Relaxed crystal structures

SnSi2O5 (I41/amd), relaxed in r2SCAN+rVV10:
{"group": "I4_1/amd", "origin": 2, "cell": {"a": 5.006, "c": 16.013}, "sites": [["Sn", "4a", 0, 0.75, 0.125], ["Si", "8e", 0, 0.25, 0.2752], ["O", "4b", 0, 0.25, 0.375], ["O", "16f", 0.2729, 0, 0]]}

SnSi2O5 (P21/c), relaxed in r2SCAN+rVV10:
{"group": "P2_1/c", "cell": {"a": 7.445, "b": 4.863, "c": 13.928, "beta": 104.59}, "sites": [["Sn", "4e", 0.8091, 0.7814, 0.9848], ["Si", "4e", 0.0784, -0.1583, 0.8115], ["Si", "4e", 0.487, 0.0156, 0.8145], ["O", "4e", 0.299, -0.1113, 0.8359], ["O", "4e", 0.0255, 0.5235, 0.7845], ["O", "4e", 0.4236, 0.2808, 0.7434], ["O", "4e", 0.018, -0.0717, 0.9113], ["O", "4e", 0.6371, 0.0891, 0.915]]}

SnSi2O5 (Pna21), relaxed in r2SCAN+rVV10:
{"group": "Pna2_1", "cell": {"a": 16.092, "b": 5.721, "c": 4.831}, "sites": [["Sn", "4a", 0.0265, 0.2482, 0.094], ["Si", "4a", 0.1482, 0.7779, -0.0265], ["Si", "4a", 0.1737, 0.4671, 0.4679], ["O", "4a", 0.2272, 0.9427, 0.9165], ["O", "4a", 0.1462, 0.698, 0.2935], ["O", "4a", 0.1552, 0.539, 0.79], ["O", "4a", 0.0607, 0.9134, 0.9113], ["O", "4a", 0.1213, 0.2411, 0.3802]]}

SnSi2O5 (C2), relaxed in r2SCAN+rVV10:
{"group": "C2", "cell": {"a": 81.895, "b": 4.894, "c": 5.438, "beta": 92.16}, "sites": [["Sn", "2a", 0, 0.204, 0], ["Sn", "2b", 0, 0.7364, 0.5], ["Sn", "4c", 0.0327, 0.7375, 0.0357], ["Sn", "4c", 0.0326, 0.2071, 0.5318], ["Sn", "4c", 0.0674, 0.1695, 0.0297], ["Sn", "4c", 0.0633, 0.7291, 0.545], ["Si", "4c", 0.0981, 0.7448, 0.2524], ["Si", "4c", 0.096, 0.2095, 0.574], ["Si", "4c", 0.1214, 0.4168, 0.9239], ["Si", "4c", 0.1494, 0.2149, 0.2827], ["Si", "4c", 0.146, 0.7075, 0.6082], ["Si", "4c", 0.173, 0.9075, 0.9592], ["Si", "4c", 0.2005, 0.7043, 0.3077], ["Si", "4c", 0.1969, 0.2032, 0.6373], ["Si", "4c", 0.2243, 0.4038, 0.9864], ["Si", "4c", 0.2482, 0.7024, 0.6651], ["O", "4c", 0.0163, 0.9775, 0.2687], ["O", "4c", 0.0164, 0.9628, 0.7691], ["O", "4c", 0.0488, 0.9719, 0.2981], ["O", "4c", 0.0489, 0.9679, 0.803], ["O", "4c", 0.0783, 0.0827, 0.6327], ["O", "4c", 0.0805, 0.8051, 0.1196], ["O", "4c", 0.0947, 0.521, 0.4699], ["O", "4c", 0.1051, 0.0255, 0.3748], ["O", "4c", 0.1072, 0.2123, 0.8253], ["O", "4c", 0.113, 0.6371, 0.0968], ["O", "4c", 0.129, 0.5808, 0.6956], ["O", "4c", 0.1353, 0.2403, 0.0674], ["O", "4c", 0.1433, 0.0095, 0.4943], ["O", "4c", 0.1532, 0.5119, 0.3995], ["O", "4c", 0.1585, 0.7171, 0.8447], ["O", "4c", 0.166, 0.1038, 0.1695], ["O", "4c", 0.1799, 0.0915, 0.7392], ["O", "4c", 0.1871, 0.7165, 0.0817], ["O", "4c", 0.1941, 0.5031, 0.5201], ["O", "4c", 0.2035, 0.0034, 0.4255], ["O", "4c", 0.2101, 0.2128, 0.8666], ["O", "4c", 0.2174, 0.5949, 0.2017], ["O", "4c", 0.2312, 0.593, 0.7697], ["O", "4c", 0.2385, 0.2126, 0.1072], ["O", "4c", 0.2454, 0.0018, 0.547]]}

SnSi2O5 (P4/mnc), relaxed in r2SCAN+rVV10:
{"group": "P4/mnc", "cell": {"a": 9.321, "c": 13.802}, "sites": [["Sn", "8h", 0.1104, 0.2549, 0], ["Si", "16i", 0.2079, 0.0819, 0.2093], ["O", "8g", 0.3589, 0.1411, 0.25], ["O", "16i", 0.0804, 0.1857, 0.2492], ["O", "16i", 0.2019, 0.0795, 0.0919]]}

SnSi2O5 (P-1), relaxed in r2SCAN+rVV10:
{"group": "P-1", "cell": {"a": 5.321, "b": 5.214, "c": 9.225, "alpha": 91.77, "beta": 87.74, "gamma": 119.29}, "sites": [["Sn", "2i", 0.8346, 0.1929, 0.9402], ["Si", "2i", 0.4963, 0.7069, 0.7035], ["Si", "2i", 0.1555, 0.0188, 0.6969], ["O", "2i", 0.5012, 0.7664, 0.8785], ["O", "2i", 0.1226, 0.0044, 0.8739], ["O", "2i", 0.8286, 0.8872, 0.6391], ["O", "2i", 0.3037, 0.8326, 0.6324], ["O", "2i", 0.3566, 0.3632, 0.658]]}

SnSi2O5 (P-1), relaxed in r2SCAN+rVV10:
{"group": "P-1", "cell": {"a": 7.39, "b": 7.528, "c": 9.495, "alpha": 68.45, "beta": 67.39, "gamma": 73.54}, "sites": [["Sn", "2i", 0.2214, 0.005, 0.0379], ["Sn", "2i", 0.2466, 0.6488, 0.4026], ["Si", "2i", 0.1705, 0.5298, 0.1284], ["Si", "2i", 0.2539, 0.9276, 0.6981], ["Si", "2i", 0.2733, 0.4991, 0.7952], ["Si", "2i", 0.2925, 0.1098, 0.3508], ["O", "2i", 0.0635, 0.4224, 0.8551], ["O", "2i", 0.0948, 0.9605, 0.863], ["O", "2i", 0.2114, 0.3297, 0.2622], ["O", "2i", 0.2151, 0.9576, 0.3136], ["O", "2i", 0.2186, 0.0934, 0.5399], ["O", "2i", 0.2252, 0.7014, 0.1614], ["O", "2i", 0.2494, 0.7227, 0.6783], ["O", "2i", 0.3043, 0.5099, 0.9527], ["O", "2i", 0.4505, 0.3655, 0.7035], ["O", "2i", 0.4669, 0.9223, 0.7117]]}
